Relaxed surfaces of DyCu2Ga2 (I4/mmm)

Miller indices refer to the conventional cell with roughly a = 4.1 Å, c = 10.0 Å. A slab's termination, or an adsorbate's site, needn't be the most stable one. Unless it was free, the lattice is the bulk crystal's, which may come from another functional.

A (103) slab (8 Cu, 4 Dy and 8 Ga atoms), relaxed in RPBE with the first 10 atoms held:
20
Lattice="4.2147 0 0 -2.1073 8.0806 0 0 0 24.5274" pbc="T T F"
Cu 0 6.35 10.295
Ga 0 3.911 10.614
Dy 2.107 1.486 10.951
Ga 2.107 7.141 11.288
Cu 2.107 4.702 11.607
Cu 0 3.053 12.92
Ga 0 0.614 13.239
Dy 0 6.269 13.576
Ga 2.107 3.844 13.913
Cu 2.107 1.404 14.232
Ga 0.004 7.134 7.937
Cu 2.111 1.514 8.026
Ga 0.004 2.659 8.303
Dy 2.109 4.922 8.574
Cu 0.004 0.109 8.87
Cu 2.103 7.646 15.657
Dy -0.002 2.832 15.954
Ga 2.104 5.096 16.224
Cu -0.004 6.241 16.501
Ga 2.103 0.621 16.591
